Relaxed point defects in Cs2Ga2Te3S (C2/c)

Each is one defect in a periodic cell, named by the atoms that it adds and removes. Nearby atoms may have rearranged, and its site needn't be the most stable one. Unless it was free, the lattice is the bulk crystal's, which may come from another functional.

Ga in place of one S atom (Cs16Ga17S7Te24, charge +2, atomic moments summing to 0.6 μB), relaxed in r2SCAN:
64
Lattice="11.687 0 0.0401 0 11.6918 0 -2.8842 0 17.4483" pbc="T T T"
Te 2.143 0.673 1.405
Te 8.035 6.516 1.417
Cs 7.683 0.572 1.457
Cs 5.341 3.668 1.592
S 5.125 9.528 1.598
Cs 11.082 9.533 1.602
S 10.723 3.41 1.718
Cs 2.409 6.917 1.689
Ga 0.693 2.343 2.891
Ga 9.655 5.053 2.943
Ga 6.519 8.193 2.919
Ga 3.792 10.896 2.952
Te 2.472 3.787 4.112
Te -0.659 6.839 4.193
Te 5.183 0.857 4.422
Te 5.235 6.496 4.411
Te 8.166 9.633 4.372
Te 2.119 9.603 4.463
Te -0.386 1.007 4.995
Ga 8.564 1.143 4.988
Te 8.335 3.895 5.006
Ga 0.912 5.281 5.534
Ga -0.835 3.51 5.835
Ga 3.744 8.097 5.816
Ga 6.323 10.716 5.922
Cs 5.002 3.665 7.191
Cs 7.849 7.086 7.25
Cs -0.732 9.399 7.195
S 5.04 9.368 7.245
Cs 2.743 0.496 7.303
Te 2.195 6.565 7.376
Te 7.846 0.522 7.466
Te 6.633 5.118 10.128
Te 0.722 11.024 10.123
S 3.617 2.26 10.323
S 9.477 8.085 10.341
Cs 9.513 2.192 10.51
Cs 3.732 8.076 10.481
Cs 0.82 5.035 10.636
Cs 6.619 10.817 10.672
Ga 2.312 0.879 11.686
Ga 5.016 3.561 11.672
Ga 8.172 6.702 11.701
Ga -0.836 9.403 11.658
Te 0.854 8.005 13.047
Te 6.695 2.159 13.062
Te -2.136 5.027 13.083
Te 3.676 5.235 13.14
Te 3.675 10.877 13.103
Te 0.642 2.201 13.17
Te 6.502 8.008 13.204
Te 9.506 11.073 13.157
Ga 5.03 0.848 14.556
Ga 2.325 3.562 14.594
Ga -0.802 6.692 14.563
Ga 8.197 9.372 14.609
Cs 0.731 10.889 15.618
Cs 6.612 5.035 15.656
Cs -2.24 2.28 15.799
Cs 3.607 8.1 15.798
S 3.704 2.211 15.915
S -2.12 8.056 15.923
Te 0.746 5.127 16.135
Te 6.608 10.977 16.101

Ga in place of one S atom (Cs16Ga17S7Te24, charge -2, atomic moments summing to 0.5 μB), relaxed in r2SCAN:
64
Lattice="11.687 0 0.0401 0 11.6918 0 -2.8842 0 17.4483" pbc="T T T"
Te 2.239 0.665 1.328
Te 7.958 6.298 1.382
S 5.101 9.387 1.542
Cs 5.125 3.502 1.64
S 10.878 3.487 1.644
Cs 11.104 9.48 1.562
Cs 2.414 6.741 1.806
Cs 8.252 1.048 2.004
Ga 6.504 8.037 2.862
Ga 3.834 10.823 2.883
Ga 0.648 2.229 2.955
Ga 9.708 4.981 3.037
Te -0.526 6.812 4.059
Te 8.162 9.489 4.203
Te -0.641 0.446 4.344
Te 5.212 0.799 4.348
Te 2.32 3.689 4.259
Te 5.215 6.39 4.404
Te 2.2 9.503 4.405
Te 8.421 3.81 5.026
Ga 0.52 5.015 5.787
Ga 3.812 8.053 5.842
Ga 6.507 10.736 5.795
Ga 10.025 1.909 6.359
Cs 2.318 0.736 6.911
Cs 5.182 3.525 7.087
Cs 7.819 7.078 7.143
Cs -0.642 9.227 7.06
S 5.115 9.459 7.151
Ga 10.263 4.242 7.31
Te 2.294 6.495 7.339
Te 8.094 0.299 7.462
Te 6.515 5.208 10.123
Te 0.682 11.065 10.06
S 3.574 2.263 10.213
S 9.404 8.135 10.329
Cs 9.435 2.261 10.402
Cs 3.695 8.14 10.382
Cs 0.647 5.133 10.512
Cs 6.598 10.81 10.645
Ga 2.271 0.904 11.547
Ga 4.934 3.595 11.527
Ga -0.887 9.477 11.548
Ga 8.1 6.74 11.63
Te 6.616 2.211 13.014
Te 0.803 8.083 13.02
Te 0.613 2.217 13.119
Te 3.61 5.266 13.066
Te 3.611 10.924 13.087
Te 9.457 5.077 13.158
Te 9.48 11.133 13.165
Te 6.463 8.027 13.267
Ga 4.975 0.898 14.527
Ga 2.285 3.597 14.531
Ga -0.844 6.754 14.519
Ga 8.144 9.455 14.618
Cs 6.483 4.974 15.624
Cs 0.733 10.914 15.589
Cs -2.26 2.3 15.811
Cs 3.601 8.13 15.845
S 3.661 2.27 15.891
S -2.123 8.138 15.906
Te 0.729 5.179 16.096
Te 6.521 11.068 16.158

Ga in place of one Te atom (Cs16Ga17S8Te23, charge +1), relaxed in r2SCAN:
64
Lattice="11.687 0 0.0401 0 11.6918 0 -2.8842 0 17.4483" pbc="T T T"
Te 2.399 0.804 1.251
S 11.301 3.979 1.253
Te 8.103 6.599 1.384
Cs 7.481 0.392 1.46
S 5.081 9.448 1.627
Cs 11.147 9.493 1.603
Cs 5.343 3.7 1.683
Cs 2.178 6.526 1.878
Ga 0.555 2.287 2.45
Ga 9.806 4.991 2.75
Ga 6.528 8.159 2.946
Ga 3.771 10.879 2.944
Te 8.524 3.128 4.029
Ga 10.922 1.384 4.339
Te 5.094 0.894 4.403
Te 5.132 6.486 4.397
Te 10.907 6.657 4.405
Te 2.053 9.584 4.39
Te 8.216 9.611 4.367
Te 1.858 3.245 4.632
Ga 3.732 8.165 5.831
Ga 6.476 10.894 5.814
Ga 0.459 5.008 5.939
Ga 9.773 2.218 6.319
Cs 8.069 6.513 6.955
S 5.163 9.476 7.136
Cs 4.883 3.686 7.158
Cs -0.901 9.482 7.182
Cs 2.654 0.421 7.266
Te 2.117 6.622 7.364
Te 7.855 0.831 7.51
S -0.991 3.945 7.461
Te 6.588 5.145 10.113
Te 0.712 10.993 10.122
S 3.618 2.214 10.295
S 9.436 8.066 10.307
Cs 3.758 8.073 10.418
Cs 9.571 2.274 10.508
Cs 0.766 4.998 10.527
Cs 6.643 10.784 10.6
Ga 5.002 3.546 11.628
Ga -0.859 9.364 11.621
Ga 2.314 0.856 11.675
Ga 8.152 6.697 11.689
Te 6.69 2.141 13.011
Te 0.853 7.966 12.981
Te -2.148 5.042 13.095
Te 3.653 5.22 13.084
Te 3.695 10.869 13.1
Te 9.491 11.057 13.103
Te 0.664 2.19 13.17
Te 6.501 8.008 13.221
Ga 5.044 0.857 14.546
Ga 2.34 3.563 14.589
Ga -0.789 6.698 14.556
Ga 8.21 9.377 14.606
Cs 0.693 10.798 15.543
Cs 6.56 4.981 15.637
Cs -2.215 2.257 15.689
Cs 3.588 8.07 15.776
S 3.739 2.234 15.911
S -2.073 8.092 15.918
Te 0.773 5.146 16.124
Te 6.64 11.002 16.099

Ga in place of one Te atom (Cs16Ga17S8Te23, charge +3), relaxed in r2SCAN:
64
Lattice="11.687 0 0.0401 0 11.6918 0 -2.8842 0 17.4483" pbc="T T T"
Te 7.981 6.615 1.305
S 10.512 3.834 1.378
Cs 5.416 3.697 1.477
Cs 10.905 9.217 1.494
Cs 7.89 0.693 1.645
Cs 2.336 6.843 1.592
S 5.189 9.392 1.572
Ga -0.037 2.865 2.912
Ga 9.372 5.155 2.949
Ga 6.542 8.053 2.948
Ga 2.204 0.772 3.14
Ga 4.162 10.42 3.235
Te 2.215 3.615 3.877
Te -0.62 0.636 4.024
Te -0.691 6.616 4.318
Te 8.172 9.503 4.347
Te 5.121 0.799 4.378
Te 5.144 6.41 4.392
Te 2.119 9.49 4.443
Te 7.942 3.632 4.495
Ga 9.675 2.244 5.829
Ga 0.654 4.94 5.759
Ga 3.847 8.054 5.907
Ga 6.541 10.773 5.899
S -0.486 3.422 7.048
Cs 8.014 6.691 7.082
Cs 2.226 0.886 7.208
S 5.14 9.477 7.206
Te 8.206 0.611 7.344
Cs 5.158 3.51 7.253
Te 2.275 6.369 7.309
Cs -0.718 9.289 7.25
Te 6.6 5.187 10.109
Te 0.752 10.99 10.086
S 3.618 2.263 10.272
S 9.472 8.088 10.306
Cs 3.732 8.103 10.41
Cs 9.586 2.291 10.455
Cs 6.655 10.844 10.55
Cs 0.753 5.044 10.563
Ga 2.329 0.876 11.642
Ga 5.01 3.578 11.621
Ga -0.839 9.411 11.616
Ga 8.17 6.729 11.684
Te 6.702 2.173 12.998
Te 0.862 8.034 13.012
Te 0.665 2.204 13.129
Te -2.155 5.053 13.087
Te 3.629 5.245 13.051
Te 3.705 10.896 13.075
Te 9.51 11.106 13.092
Te 6.516 8.077 13.166
Ga 5.058 0.872 14.527
Ga 2.337 3.574 14.545
Ga -0.792 6.722 14.52
Ga 8.206 9.435 14.576
Cs 6.524 5.04 15.491
Cs 0.735 10.92 15.537
Cs -2.223 2.269 15.713
Cs 3.606 8.12 15.652
S 3.716 2.23 15.88
S -2.072 8.132 15.882
Te 0.733 5.118 16.102
Te 6.655 11.047 16.117

Ga in place of one Te atom (Cs16Ga17S8Te23, charge -1), relaxed in r2SCAN:
64
Lattice="11.687 0 0.0401 0 11.6918 0 -2.8842 0 17.4483" pbc="T T T"
Te 2.182 0.616 1.256
Te 7.895 6.492 1.318
S 10.684 3.613 1.4
S 5.087 9.443 1.56
Cs 5.048 3.423 1.705
Cs 11.097 9.497 1.707
Cs 2.339 6.796 1.771
Cs 8.369 0.845 2.051
Ga 0.809 2.886 2.682
Ga 9.55 5.034 2.873
Ga 6.428 8.082 2.885
Ga 3.749 10.871 2.852
Te -0.624 6.622 4.188
Te 5.183 0.775 4.335
Te 8.193 9.395 4.31
Te 7.932 3.674 4.423
Te 5.089 6.414 4.403
Te 2.127 9.561 4.418
Te -0.19 1.061 4.709
Ga 2.146 2.993 4.79
Ga 0.586 4.742 5.788
Ga 6.54 10.781 5.767
Ga 3.762 8.122 5.865
Ga 9.644 2.428 5.989
Cs 8.224 6.548 6.937
Cs -0.762 9.519 6.943
Cs 4.989 3.664 7.067
Cs 2.779 0.362 7.228
S 5.217 9.434 7.164
Te 8.013 0.698 7.361
S -1.101 3.954 7.39
Te 2.142 6.663 7.365
Te 6.581 5.165 10.113
Te 0.672 10.985 10.102
S 3.601 2.24 10.276
Cs 3.757 8.071 10.347
S 9.441 8.075 10.344
Cs 9.533 2.276 10.37
Cs 0.671 5.07 10.417
Cs 6.704 10.758 10.501
Ga 2.277 0.87 11.629
Ga 4.988 3.558 11.621
Ga 8.136 6.704 11.701
Ga -0.865 9.386 11.651
Te 6.682 2.136 12.99
Te 0.845 7.984 13.015
Te 3.696 10.881 13.019
Te 0.624 2.23 13.102
Te 3.615 5.238 13.054
Te 9.474 11.08 13.137
Te 9.498 5.032 13.157
Te 6.488 8.029 13.225
Ga 5.023 0.845 14.524
Ga 2.312 3.565 14.55
Ga -0.818 6.703 14.554
Ga 8.167 9.416 14.638
Cs 0.79 10.917 15.608
Cs 6.479 4.952 15.661
Cs -2.265 2.247 15.81
Cs 3.577 8.149 15.811
S 3.687 2.21 15.864
S -2.106 8.096 15.914
Te 0.745 5.136 16.109
Te 6.552 11.006 16.15

Ga in place of one Te atom (Cs16Ga17S8Te23, charge +2, atomic moments summing to 0.5 μB), relaxed in r2SCAN:
64
Lattice="11.687 0 0.0401 0 11.6918 0 -2.8842 0 17.4483" pbc="T T T"
S 10.493 3.881 1.319
Te 7.939 6.651 1.356
Cs 5.436 3.692 1.566
Cs 10.908 9.197 1.574
Cs 7.847 0.654 1.719
Cs 2.368 6.889 1.679
S 5.043 9.54 1.671
Ga 0.146 2.691 2.545
Ga 2.027 0.894 2.654
Ga 9.406 5.142 2.958
Ga 6.439 8.156 2.953
Ga 3.865 10.725 3.213
Te 2.243 3.589 3.825
Te -0.628 0.619 3.943
Te -0.663 6.584 4.347
Te 8.171 9.491 4.344
Te 5.144 6.421 4.387
Te 5.168 0.835 4.493
Te 7.988 3.609 4.507
Te 2.082 9.459 4.56
Ga 0.712 4.864 5.72
Ga 9.746 2.201 5.792
Ga 3.848 8.058 5.911
Ga 6.549 10.777 5.895
S -0.423 3.364 7.035
Cs 7.978 6.704 7.038
Cs 2.198 0.831 7.058
Cs 5.134 3.516 7.235
Cs -0.729 9.267 7.219
S 5.195 9.431 7.229
Te 8.267 0.588 7.346
Te 2.288 6.33 7.313
Te 6.613 5.164 10.12
Te 0.77 10.993 10.092
S 3.627 2.24 10.291
S 9.478 8.078 10.324
Cs 9.605 2.283 10.441
Cs 3.742 8.099 10.385
Cs 6.65 10.861 10.531
Cs 0.766 5.017 10.554
Ga 5.011 3.564 11.635
Ga -0.83 9.413 11.621
Ga 2.331 0.869 11.663
Ga 8.17 6.72 11.696
Te 6.713 2.171 13.02
Te 0.87 8.027 13.019
Te -2.148 5.052 13.11
Te 3.636 5.242 13.064
Te 3.71 10.892 13.104
Te 9.519 11.104 13.108
Te 0.669 2.196 13.165
Te 6.521 8.078 13.179
Ga 5.072 0.868 14.549
Ga -0.775 6.716 14.543
Ga 2.35 3.571 14.572
Ga 8.207 9.437 14.597
Cs 6.502 5.062 15.522
Cs 0.721 10.909 15.602
Cs 3.605 8.124 15.712
Cs -2.22 2.273 15.784
S 3.73 2.227 15.903
S -2.059 8.136 15.892
Te 0.755 5.121 16.132
Te 6.66 11.041 16.15
